Relaxed crystal structures

Li3Ni5O10 (P-1), relaxed in r2SCAN+U:
{"group": "P-1", "cell": {"a": 4.893, "b": 5.836, "c": 6.476, "alpha": 105.08, "beta": 98.5, "gamma": 106.38}, "sites": [["Li", "1a", 0, 0, 0], ["Li", "2i", 0.369, 0.7616, 0.7652], ["Ni", "1c", 0, 0.5, 0], ["Ni", "2i", 0.8025, 0.0983, 0.602], ["Ni", "2i", 0.4019, 0.2994, 0.8062], ["O", "2i", 0.3013, 0.817, 0.0954], ["O", "2i", 0.3319, 0.3693, 0.0859], ["O", "2i", 0.4909, 0.2186, 0.5253], ["O", "2i", 0.0966, 0.4153, 0.7259], ["O", "2i", 0.1123, 0.9852, 0.7065]]}
